Relaxed structures: I4/mmm KAgO(101) on P63/mmc MoSe2(0001)

2 cells of KAgO(101) on 12 of MoSe2(0001), with [010] along [1-210]; the film is strained by +2.7% and +1.6% in the plane and −1.8% along its normal. The learned potential PET-MAD placed the film on the substrate, for up to three pairs of terminations. DFT then relaxed up to 6 Å on each side of the interface, with the rest of the substrate held and the rest of the film rigid, and the same atoms of each slab alone.

The interface (32 Ag, 32 K, 48 Mo, 32 O and 96 Se atoms), relaxed in r2SCAN+rVV10:
240
Lattice="-4.9649 -8.5995 0 9.9299 -5.733 0 0 0 57.6" pbc="T T F"
Se 3.315 -13.377 6.9
Se -1.65 -10.511 6.9
Se 1.66 -10.511 6.9
Se 4.97 -10.511 6.9
Se -3.305 -7.644 6.9
Se 0.005 -7.644 6.9
Se 3.315 -7.644 6.9
Se 6.625 -7.644 6.9
Se -1.65 -4.778 6.9
Se 1.66 -4.778 6.9
Se 4.97 -4.778 6.9
Se 0.005 -1.911 6.9
Mo 4.968 -12.422 8.555
Mo 0.003 -9.556 8.555
Mo 3.313 -9.556 8.555
Mo 6.623 -9.556 8.555
Mo -1.652 -6.689 8.555
Mo 1.658 -6.689 8.555
Mo 4.968 -6.69 8.555
Mo 8.278 -6.689 8.555
Mo 0.003 -3.823 8.555
Mo 3.313 -3.823 8.555
Mo 6.623 -3.823 8.555
Mo 1.658 -0.956 8.555
Se 1.657 -10.512 10.204
Se 4.967 -10.512 10.204
Se -3.308 -7.646 10.204
Se 0.002 -7.646 10.204
Se 3.312 -7.646 10.204
Se 6.622 -7.646 10.204
Se -1.653 -4.779 10.204
Se 1.657 -4.779 10.204
Se 4.967 -4.779 10.204
Se 8.277 -4.779 10.204
Se 0.002 -1.912 10.204
Se 3.312 -1.913 10.204
Se 4.965 -12.422 13.488
Se 0 -9.555 13.488
Se 3.31 -9.555 13.488
Se 6.62 -9.555 13.488
Se -1.655 -6.688 13.488
Se 1.655 -6.689 13.488
Se 4.965 -6.689 13.488
Se 8.275 -6.688 13.488
Se 0 -3.822 13.488
Se 3.31 -3.822 13.488
Se 6.62 -3.822 13.488
Se 1.655 -0.955 13.488
Mo 1.655 -10.511 15.148
Mo 4.965 -10.511 15.148
Mo -3.31 -7.644 15.148
Mo 0 -7.644 15.148
Mo 3.31 -7.644 15.148
Mo 6.62 -7.644 15.148
Mo -1.655 -4.777 15.148
Mo 1.655 -4.777 15.148
Mo 4.965 -4.777 15.148
Mo 8.275 -4.778 15.148
Mo 0 -1.911 15.148
Mo 3.31 -1.911 15.148
Se 4.965 -12.422 16.807
Se 0 -9.555 16.807
Se 3.31 -9.555 16.807
Se 6.62 -9.555 16.807
Se -1.655 -6.688 16.807
Se 1.655 -6.689 16.807
Se 4.965 -6.689 16.807
Se 8.275 -6.688 16.807
Se 0 -3.822 16.807
Se 3.31 -3.822 16.807
Se 6.62 -3.822 16.807
Se 1.655 -0.955 16.807
Se 1.655 -10.511 20.051
Se 4.965 -10.511 20.051
Se -3.31 -7.644 20.051
Se 0 -7.644 20.051
Se 3.31 -7.644 20.051
Se 6.62 -7.644 20.051
Se -1.655 -4.777 20.051
Se 1.655 -4.777 20.051
Se 4.965 -4.777 20.051
Se 8.275 -4.778 20.051
Se 0 -1.911 20.051
Se 3.31 -1.911 20.051
Mo 4.965 -12.422 21.711
Mo 0 -9.555 21.711
Mo 3.31 -9.555 21.711
Mo 6.62 -9.555 21.711
Mo -1.655 -6.688 21.711
Mo 1.655 -6.689 21.711
Mo 4.965 -6.689 21.711
Mo 8.275 -6.688 21.711
Mo 0 -3.822 21.711
Mo 3.31 -3.822 21.711
Mo 6.62 -3.822 21.711
Mo 1.655 -0.955 21.711
Se 1.655 -10.511 23.37
Se 4.965 -10.511 23.37
Se -3.31 -7.644 23.37
Se 0 -7.644 23.37
Se 3.31 -7.644 23.37
Se 6.62 -7.644 23.37
Se -1.655 -4.777 23.37
Se 1.655 -4.777 23.37
Se 4.965 -4.777 23.37
Se 8.275 -4.778 23.37
Se 0 -1.911 23.37
Se 3.31 -1.911 23.37
Se 1.665 -12.402 26.63
Se 4.974 -12.4 26.625
Se -3.308 -9.535 26.64
Se 0.001 -9.529 26.643
Se 3.306 -9.531 26.63
Se 6.619 -9.535 26.636
Se -1.649 -6.663 26.643
Se 1.658 -6.664 26.642
Se 4.957 -6.667 26.629
Se 8.287 -6.675 26.623
Se 0.004 -3.803 26.638
Se 3.304 -3.797 26.638
Mo 3.334 -13.368 28.281
Mo -1.66 -10.489 28.299
Mo 1.666 -10.488 28.294
Mo 4.949 -10.495 28.288
Mo -3.313 -7.621 28.293
Mo 0.009 -7.612 28.3
Mo 3.31 -7.626 28.298
Mo 6.622 -7.606 28.279
Mo -1.648 -4.751 28.296
Mo 1.654 -4.758 28.304
Mo 4.962 -4.759 28.28
Mo 0.002 -1.893 28.297
Se 1.688 -12.426 29.911
Se 0.002 -9.523 29.943
Se 6.591 -9.513 29.912
Se -1.656 -6.671 29.949
Se 4.967 -6.661 29.948
Se 4.964 -12.399 29.959
Se -3.312 -9.531 29.959
Se 3.309 -9.54 29.971
Se 1.661 -6.665 29.967
Se 8.278 -6.67 29.953
Se 0.012 -3.794 29.961
Se 3.312 -3.803 29.954
K 0.46 -11.454 32.571
K -1.899 -4.57 32.574
O 2.814 -11.036 33.184
O 0.355 -3.903 33.301
K 6.129 -7.14 33.703
Ag 3.173 -12.925 33.828
Ag 4.618 -10.336 33.777
K -1.335 -8.569 33.774
Ag 0.743 -5.8 33.9
Ag 2.142 -3.174 33.879
O 6.444 -9.68 34.499
O 1.022 -7.687 34.616
O 8.436 -6.192 34.59
O 3.961 -2.499 34.591
Ag -4.592 -8.451 35.198
Ag 2.895 -7.067 35.208
Ag -3.138 -5.856 35.229
Ag 4.343 -4.433 35.243
K 1.466 -10.12 35.394
K -1.063 -2.909 35.359
O -2.748 -7.775 35.847
O 4.733 -6.363 35.83
K 5.382 -8.771 36.829
K -2.079 -10.19 36.857
K -0.316 -7.145 36.869
K 7.131 -5.709 36.861
O 0.333 -9.569 37.829
O 7.781 -8.137 37.825
K -3.742 -7.207 38.326
K 3.705 -5.774 38.326
Ag 0.692 -11.48 38.481
Ag 2.176 -8.939 38.475
Ag -1.791 -4.314 38.481
Ag -0.307 -1.772 38.475
O 4.026 -8.34 39.15
O 1.543 -1.174 39.15
O -1.378 -6.211 39.164
O 6.069 -4.778 39.164
Ag 2.953 -12.78 39.842
Ag 4.43 -10.236 39.837
Ag 0.471 -5.614 39.842
Ag 1.948 -3.07 39.837
K -1.063 -8.774 39.992
K 6.384 -7.341 39.992
O 4.797 -12.147 40.501
O 2.314 -4.981 40.501
K -4.43 -8.841 41.476
K 3.017 -7.408 41.476
K -2.698 -5.799 41.487
K 4.75 -4.366 41.487
O -1.998 -8.222 42.462
O 5.449 -6.789 42.462
K 3.861 -11.597 42.971
K 1.379 -4.431 42.971
Ag -1.635 -10.137 43.126
Ag 5.813 -8.704 43.126
Ag -0.151 -7.596 43.12
Ag 7.297 -6.162 43.12
O 6.225 -10.601 43.808
O 1.699 -6.997 43.794
O 9.147 -5.564 43.794
O 3.743 -3.434 43.808
Ag 0.627 -11.437 44.487
Ag 2.104 -8.893 44.482
Ag -1.855 -4.27 44.487
Ag -0.379 -1.727 44.482
K -3.39 -7.431 44.637
K 4.058 -5.998 44.637
O 2.47 -10.804 45.146
O -0.012 -3.638 45.146
K 3.111 -13.229 46.068
K 4.855 -10.164 46.147
K 0.629 -6.063 46.068
K 2.373 -2.998 46.147
O 5.524 -12.604 47.116
O 3.042 -5.438 47.116
K 1.339 -10.278 47.59
K -1.143 -3.112 47.59
Ag -2.556 -6.188 47.742
Ag 4.891 -4.755 47.742
Ag -4.094 -8.788 47.819
Ag 3.353 -7.354 47.819
O -0.686 -5.567 48.333
O 6.761 -4.133 48.333
O 3.699 -9.259 48.576
O 1.216 -2.093 48.576
Ag -0.35 -7.459 49.024
Ag 7.097 -6.025 49.024
K 4.096 -11.816 49.131
K 1.614 -4.65 49.131
Ag -1.861 -10.045 49.157
Ag 5.587 -8.611 49.157
O -0.025 -9.352 49.673
O 7.422 -7.919 49.673
K 2.167 -8.943 50.668
K -0.315 -1.777 50.668

The strained slab of I4/mmm KAgO(101) alone (32 Ag, 32 K and 32 O atoms), relaxed in r2SCAN+rVV10:
96
Lattice="-4.9649 -8.5995 0 9.9299 -5.733 0 0 0 32" pbc="T T F"
K 0.619 -11.456 6.856
K -1.861 -4.293 6.855
O 2.816 -11.028 7.796
O 0.335 -3.864 7.797
Ag 4.654 -10.354 8.317
Ag 2.172 -3.189 8.319
Ag 3.159 -12.919 8.449
K -1.307 -8.571 8.365
K 6.139 -7.137 8.363
Ag 0.677 -5.754 8.45
O 6.529 -9.69 8.906
O 4.046 -2.524 8.909
O 0.998 -7.642 9.153
O 8.444 -6.208 9.151
Ag -4.583 -8.451 9.749
Ag -3.058 -5.862 9.665
Ag 4.39 -4.429 9.667
Ag 2.866 -7.019 9.75
K 1.461 -10.104 9.897
K -1.023 -2.937 9.895
O -2.734 -7.77 10.376
O 4.715 -6.338 10.376
K -2.063 -10.221 11.338
K 5.384 -8.788 11.338
K -0.316 -7.138 11.411
K 7.133 -5.704 11.411
O 0.329 -9.57 12.34
O 7.776 -8.137 12.34
K -3.744 -7.205 12.845
K 3.703 -5.772 12.845
Ag 0.69 -11.477 12.999
Ag 2.174 -8.936 12.993
Ag -1.793 -4.311 12.999
Ag -0.309 -1.77 12.993
O 4.024 -8.337 13.668
O -1.38 -6.208 13.682
O 6.067 -4.775 13.682
O 1.541 -1.171 13.668
Ag 2.951 -12.777 14.361
Ag 4.428 -10.233 14.355
Ag 0.469 -5.611 14.361
Ag 1.946 -3.067 14.355
K -1.066 -8.772 14.51
K 6.382 -7.338 14.51
O 4.795 -12.145 15.019
O 2.312 -4.978 15.019
K -4.432 -8.839 15.994
K 3.015 -7.405 15.994
K -2.7 -5.796 16.006
K 4.748 -4.363 16.006
O -2 -8.219 16.98
O 5.447 -6.786 16.98
K 3.859 -11.595 17.489
K 1.377 -4.428 17.489
Ag -1.637 -10.134 17.644
Ag 5.811 -8.701 17.644
Ag -0.153 -7.593 17.638
Ag 7.295 -6.16 17.638
O 6.223 -10.598 18.327
O 1.697 -6.994 18.312
O 9.145 -5.561 18.312
O 3.741 -3.432 18.327
Ag 0.625 -11.434 19.005
Ag 2.102 -8.89 19
Ag -1.858 -4.268 19.005
Ag -0.381 -1.724 19
K -3.392 -7.428 19.155
K 4.056 -5.995 19.155
O 2.468 -10.801 19.664
O -0.014 -3.635 19.664
K 3.109 -13.226 20.586
K 0.627 -6.06 20.586
K 4.853 -10.161 20.665
K 2.371 -2.995 20.665
O 5.522 -12.601 21.634
O 3.04 -5.435 21.634
K 1.337 -10.275 22.108
K -1.145 -3.109 22.108
Ag -4.096 -8.785 22.337
Ag 3.351 -7.352 22.337
Ag -2.558 -6.186 22.26
Ag 4.889 -4.752 22.26
O -0.688 -5.564 22.851
O 6.76 -4.131 22.851
O 3.697 -9.257 23.095
O 1.214 -2.09 23.095
Ag -0.352 -7.456 23.542
Ag 7.095 -6.023 23.542
K 4.094 -11.813 23.649
K 1.612 -4.647 23.649
Ag -1.863 -10.042 23.675
Ag 5.585 -8.609 23.675
O -0.027 -9.35 24.192
O 7.42 -7.916 24.192
K 2.165 -8.94 25.186
K -0.317 -1.774 25.186
